Relaxed structures: Pm-3m LaZn(110) on P63/mmc CuS(0001)

6 cells of LaZn(110) on 10 of CuS(0001), with [1-11] along [1-100]; the film is strained by +2.6% and +0.5% in the plane and −1.4% along its normal. The learned potential PET-MAD placed the film on the substrate, for up to three pairs of terminations. DFT then relaxed up to 6 Å on each side of the interface, with the rest of the substrate held and the rest of the film rigid, and the same atoms of each slab alone.

The interface (60 Cu, 30 La, 60 S and 30 Zn atoms), relaxed in r2SCAN+rVV10:
180
Lattice="0 6.5038 0 -18.7748 0 0 0 0 40.32" pbc="T T F"
S -16.903 1.079 6.792
S -13.148 1.079 6.792
S -9.393 1.079 6.792
S -5.638 1.079 6.792
S -1.883 1.079 6.792
Cu -15.026 2.163 6.778
Cu -11.271 2.163 6.778
Cu -7.516 2.163 6.778
Cu -3.761 2.163 6.778
Cu -0.006 2.163 6.778
S -15.026 4.331 6.792
S -11.271 4.331 6.792
S -7.516 4.331 6.792
S -3.761 4.331 6.792
S -0.006 4.331 6.792
Cu -16.903 5.415 6.778
Cu -13.148 5.415 6.778
Cu -9.393 5.415 6.778
Cu -5.638 5.415 6.778
Cu -1.883 5.415 6.778
Cu -16.894 1.081 9.068
Cu -13.139 1.081 9.068
Cu -9.384 1.081 9.068
Cu -5.629 1.081 9.068
Cu -1.874 1.081 9.068
Cu -18.771 4.333 9.068
Cu -15.017 4.333 9.068
Cu -11.262 4.333 9.068
Cu -7.507 4.333 9.068
Cu -3.752 4.333 9.068
S -16.896 3.248 9.809
S -13.141 3.248 9.809
S -9.386 3.248 9.809
S -5.631 3.248 9.809
S -1.876 3.248 9.809
S -15.018 6.5 9.809
S -11.263 6.5 9.809
S -7.508 6.5 9.809
S -3.753 6.5 9.809
S 0.002 6.5 9.809
S -15.02 0 11.906
S -11.265 0 11.906
S -7.51 0 11.906
S -3.755 0 11.906
S 0 0 11.906
S -16.897 3.252 11.906
S -13.142 3.252 11.906
S -9.387 3.252 11.906
S -5.632 3.252 11.906
S -1.878 3.252 11.906
Cu -15.02 2.168 12.601
Cu -11.265 2.168 12.601
Cu -7.51 2.168 12.601
Cu -3.755 2.168 12.601
Cu 0 2.168 12.601
Cu -16.897 5.42 12.601
Cu -13.142 5.42 12.601
Cu -9.387 5.42 12.601
Cu -5.632 5.42 12.601
Cu -1.878 5.42 12.601
Cu -16.897 1.084 14.924
Cu -13.142 1.084 14.924
Cu -9.387 1.084 14.924
Cu -5.632 1.084 14.924
Cu -1.878 1.084 14.924
S -15.02 2.168 14.924
S -11.265 2.168 14.924
S -7.51 2.168 14.924
S -3.755 2.168 14.924
S 0 2.168 14.924
Cu -15.02 4.336 14.924
Cu -11.265 4.336 14.924
Cu -7.51 4.336 14.924
Cu -3.755 4.336 14.924
Cu 0 4.336 14.924
S -16.897 5.42 14.924
S -13.142 5.42 14.924
S -9.387 5.42 14.924
S -5.632 5.42 14.924
S -1.878 5.42 14.924
Cu -11.259 2.217 17.325
Cu -3.781 2.165 17.349
Cu -13.146 5.521 17.337
Cu -18.741 2.079 17.412
Cu -15.032 2.14 17.363
Cu -7.5 2.265 17.381
Cu -16.878 5.351 17.38
Cu -1.819 5.385 17.4
Cu -9.354 5.495 17.367
Cu -5.584 5.393 17.555
S -13.171 3.311 17.846
S -7.463 0.064 17.927
S -15.057 0 18.036
S -11.232 0.05 17.956
S -1.86 3.202 17.95
S -9.398 3.339 17.979
S -3.689 6.502 17.995
S -16.889 3.202 18.052
S -5.605 3.23 18.131
S -18.723 6.426 18.092
Cu -2.87 0.294 19.997
Cu -13.236 3.35 20.024
Cu -7.393 0.322 20.076
Cu -1.836 2.979 20.124
Cu -9.615 3.45 20.15
Cu -11.079 6.484 20.16
Cu -16.858 3.169 20.276
Cu -5.416 3.248 20.342
Cu -18.674 6.356 20.337
Cu -15.029 6.442 20.269
S -11.484 2.139 20.838
S -13.059 5.486 20.845
S -18.698 2.029 21.061
S -14.92 2.149 21.135
S -8.045 2.134 21.244
S -6.337 5.179 21.215
S -1.776 5.168 21.212
S -3.744 2.015 21.321
S -16.755 5.271 21.255
S -9.759 5.315 21.68
Zn -12.98 1.012 22.435
La -4.079 5.772 22.644
La -16.832 1.048 22.848
La -14.354 4.356 22.825
Zn -6.82 3.429 22.852
La -1.547 2.85 23.136
La -10.34 2.938 23.093
La -7.743 0.2 23.151
Zn -0.928 5.976 23.384
Zn -17.472 4.454 23.515
Zn -11.159 6.042 23.541
Zn -4.645 2.344 23.587
Zn -3.382 4.083 25.5
Zn -12.368 4.045 25.584
Zn -15.842 6.208 25.674
La -12.707 0.771 25.75
Zn -18.541 1.727 25.789
La -2.943 0.725 25.934
Zn -9.501 1.651 25.893
La -6.313 2.897 25.887
Zn -5.932 6.169 25.855
La -15.563 3.078 26.002
La -9.363 5.019 26.014
La -0.06 5.017 26.016
La -17.162 0.736 28.515
La -7.774 0.736 28.515
Zn -14.033 1.82 28.515
Zn -4.645 1.82 28.515
La -10.903 2.904 28.515
La -1.516 2.904 28.515
Zn -17.162 3.988 28.515
Zn -7.774 3.988 28.515
La -14.033 5.072 28.515
La -4.645 5.072 28.515
Zn -10.903 6.156 28.515
Zn -1.516 6.156 28.515
La -12.458 0.738 31.046
La -3.071 0.738 31.046
La -15.587 2.906 31.046
La -6.2 2.906 31.046
La -18.717 5.074 31.046
La -9.329 5.074 31.046
Zn -18.718 1.827 31.183
Zn -9.33 1.827 31.183
Zn -12.459 3.995 31.183
Zn -3.072 3.995 31.183
Zn -15.588 6.163 31.183
Zn -6.201 6.163 31.183
Zn -14.027 1.821 33.569
Zn -4.64 1.821 33.569
Zn -17.157 3.989 33.569
Zn -7.769 3.989 33.569
Zn -10.898 6.157 33.569
Zn -1.511 6.157 33.569
La -17.161 0.741 33.656
La -7.774 0.741 33.656
La -10.903 2.909 33.656
La -1.516 2.909 33.656
La -14.032 5.077 33.656
La -4.645 5.077 33.656

The strained slab of Pm-3m LaZn(110) alone (30 La and 30 Zn atoms), relaxed in r2SCAN+rVV10:
60
Lattice="0 6.5038 0 -18.7748 0 0 0 0 24" pbc="T T F"
La -17.144 0.768 6.834
La -7.769 0.765 6.836
La -10.892 2.934 6.831
La -1.512 2.927 6.832
La -14.03 5.101 6.835
La -4.634 5.105 6.835
Zn -14.012 1.846 6.966
Zn -4.644 1.853 6.965
Zn -17.168 4.025 6.968
Zn -7.764 4.018 6.965
Zn -10.904 6.189 6.968
Zn -1.495 6.179 6.967
Zn -18.719 1.84 9.294
Zn -9.335 1.851 9.299
Zn -12.461 4.014 9.294
Zn -3.074 4.013 9.297
Zn -15.597 6.175 9.302
Zn -6.204 6.184 9.3
La -12.466 0.763 9.446
La -3.077 0.762 9.437
La -15.594 2.926 9.437
La -6.205 2.933 9.441
La -18.726 5.095 9.449
La -9.333 5.104 9.44
La -17.157 0.761 11.994
La -7.769 0.761 11.994
Zn -14.028 1.845 11.994
Zn -4.64 1.845 11.994
La -10.898 2.929 11.994
La -1.511 2.929 11.994
Zn -17.157 4.013 11.994
Zn -7.769 4.013 11.994
La -14.028 5.097 11.994
La -4.64 5.097 11.994
Zn -10.898 6.181 11.994
Zn -1.511 6.181 11.994
La -12.453 0.763 14.524
La -3.066 0.763 14.524
La -15.582 2.931 14.524
La -6.195 2.931 14.524
La -18.712 5.099 14.524
La -9.324 5.099 14.524
Zn -18.712 1.852 14.661
Zn -9.325 1.852 14.661
Zn -12.454 4.02 14.661
Zn -3.067 4.02 14.661
Zn -15.583 6.188 14.661
Zn -6.196 6.188 14.661
Zn -14.022 1.846 17.047
Zn -4.635 1.846 17.047
Zn -17.151 4.014 17.047
Zn -7.764 4.014 17.047
Zn -10.893 6.181 17.047
Zn -1.506 6.181 17.047
La -17.156 0.765 17.134
La -7.769 0.765 17.134
La -10.898 2.933 17.134
La -1.51 2.933 17.134
La -14.027 5.101 17.134
La -4.639 5.101 17.134

The interface (60 Cu, 30 La, 60 S and 30 Zn atoms), relaxed in r2SCAN+rVV10:
180
Lattice="0 6.5038 0 -18.7748 0 0 0 0 40.32" pbc="T T F"
Cu -15.045 2.156 7.031
Cu -11.29 2.156 7.031
Cu -7.535 2.156 7.031
Cu -3.78 2.156 7.031
Cu -0.025 2.156 7.031
Cu -16.922 5.407 7.031
Cu -13.168 5.407 7.031
Cu -9.412 5.407 7.031
Cu -5.657 5.407 7.031
Cu -1.903 5.407 7.031
S -16.921 3.238 7.229
S -13.166 3.238 7.229
S -9.411 3.238 7.229
S -5.656 3.238 7.229
S -1.901 3.238 7.229
S -15.044 6.49 7.229
S -11.289 6.49 7.229
S -7.534 6.49 7.229
S -3.779 6.49 7.229
S -0.024 6.49 7.229
S -15.043 0.001 9.416
S -11.288 0.001 9.416
S -7.533 0.001 9.416
S -3.778 0.001 9.416
S -0.023 0.001 9.416
S -16.92 3.253 9.416
S -13.165 3.253 9.416
S -9.411 3.253 9.416
S -5.655 3.253 9.416
S -1.901 3.253 9.416
Cu -16.922 1.084 10.103
Cu -13.166 1.084 10.103
Cu -9.412 1.084 10.103
Cu -5.657 1.084 10.103
Cu -1.902 1.084 10.103
Cu -15.044 4.336 10.103
Cu -11.289 4.336 10.103
Cu -7.534 4.336 10.103
Cu -3.779 4.336 10.103
Cu -0.024 4.336 10.103
S -16.897 1.084 12.411
S -13.142 1.084 12.411
S -9.387 1.084 12.411
S -5.632 1.084 12.411
S -1.878 1.084 12.411
Cu -15.02 2.168 12.411
Cu -11.265 2.168 12.411
Cu -7.51 2.168 12.411
Cu -3.755 2.168 12.411
Cu 0 2.168 12.411
S -15.02 4.336 12.411
S -11.265 4.336 12.411
S -7.51 4.336 12.411
S -3.755 4.336 12.411
S 0 4.336 12.411
Cu -16.897 5.42 12.411
Cu -13.142 5.42 12.411
Cu -9.387 5.42 12.411
Cu -5.632 5.42 12.411
Cu -1.878 5.42 12.411
Cu -16.897 1.084 14.734
Cu -13.142 1.084 14.734
Cu -9.387 1.084 14.734
Cu -5.632 1.084 14.734
Cu -1.878 1.084 14.734
Cu -15.02 4.336 14.734
Cu -11.265 4.336 14.734
Cu -7.51 4.336 14.734
Cu -3.755 4.336 14.734
Cu 0 4.336 14.734
S -15.02 0 15.429
S -11.265 0 15.429
S -7.51 0 15.429
S -3.755 0 15.429
S 0 0 15.429
S -16.897 3.252 15.429
S -13.142 3.252 15.429
S -9.387 3.252 15.429
S -5.632 3.252 15.429
S -1.878 3.252 15.429
S -15.011 0.008 17.533
S -9.38 3.229 17.536
S -16.885 3.264 17.54
S -13.104 3.261 17.525
S -11.252 6.473 17.529
S -7.508 6.501 17.547
S -18.757 0.04 17.564
S -5.648 3.245 17.555
S -1.89 3.275 17.561
S -3.778 6.485 17.564
Cu -14.982 2.183 18.149
Cu -11.243 2.124 18.192
Cu -3.775 2.159 18.215
Cu -16.899 5.438 18.248
Cu -9.36 5.401 18.194
Cu -18.757 2.231 18.281
Cu -7.511 2.153 18.297
Cu -13.138 5.429 18.261
Cu -5.66 5.402 18.31
Cu -1.863 5.452 18.267
Cu -1.838 1.198 19.64
Cu -15.033 4.309 19.629
Cu -18.715 4.39 19.768
Cu -13.341 1.013 19.929
Cu -7.689 4.111 20.137
Cu -9.576 1.027 20.351
S -15.18 2.14 20.414
S -11.446 2.152 20.447
S -9.583 5.294 20.445
Cu -5.583 0.873 20.496
S -3.799 2.211 20.534
S -16.773 5.428 20.621
S -7.579 1.94 20.669
S -5.784 5.2 20.703
S -13.263 5.382 20.65
S -1.722 5.606 20.651
S -0.101 2.32 20.752
Cu -3.588 4.456 20.942
Cu -11.406 4.241 21.178
Cu -16.988 1.113 21.285
La -2.132 1.258 22.633
La -14.662 3.676 22.595
La -12.001 0.6 22.677
La -5.741 3.047 22.682
La -18.411 4.816 22.735
La -8.15 6.014 22.67
Zn -9.144 2.568 23.123
Zn -15.507 0.262 23.182
Zn -5.029 6.205 23.184
Zn -2.867 4.504 23.39
Zn -17.862 1.747 23.456
Zn -11.552 3.934 23.562
Zn -12.756 2.437 25.344
Zn -0.259 0.214 25.358
Zn -10.172 0.541 25.371
Zn -3.974 2.842 25.39
Zn -6.427 4.587 25.35
Zn -16.511 4.925 25.359
La -6.962 1.23 25.594
La -0.791 3.455 25.642
La -13.351 5.69 25.573
La -16.011 1.717 25.686
La -9.654 3.836 25.713
La -3.558 6.131 25.725
Zn -14.731 0.277 28.192
Zn -5.344 0.277 28.192
La -11.602 1.361 28.192
La -2.214 1.361 28.192
Zn -17.86 2.445 28.192
Zn -8.473 2.445 28.192
La -14.731 3.529 28.192
La -5.344 3.529 28.192
Zn -11.602 4.613 28.192
Zn -2.214 4.613 28.192
La -17.86 5.697 28.192
La -8.473 5.697 28.192
La -16.286 1.363 30.722
La -6.898 1.363 30.722
La -10.028 3.531 30.722
La -0.64 3.531 30.722
La -13.157 5.699 30.722
La -3.769 5.699 30.722
Zn -10.028 0.284 30.859
Zn -0.641 0.284 30.859
Zn -13.158 2.452 30.859
Zn -3.77 2.452 30.859
Zn -16.287 4.62 30.859
Zn -6.899 4.62 30.859
Zn -14.726 0.278 33.245
Zn -5.338 0.278 33.245
Zn -17.855 2.446 33.245
Zn -8.468 2.446 33.245
Zn -11.597 4.614 33.245
Zn -2.209 4.614 33.245
La -11.601 1.365 33.332
La -2.214 1.365 33.332
La -14.731 3.533 33.332
La -5.343 3.533 33.332
La -17.86 5.701 33.332
La -8.472 5.701 33.332
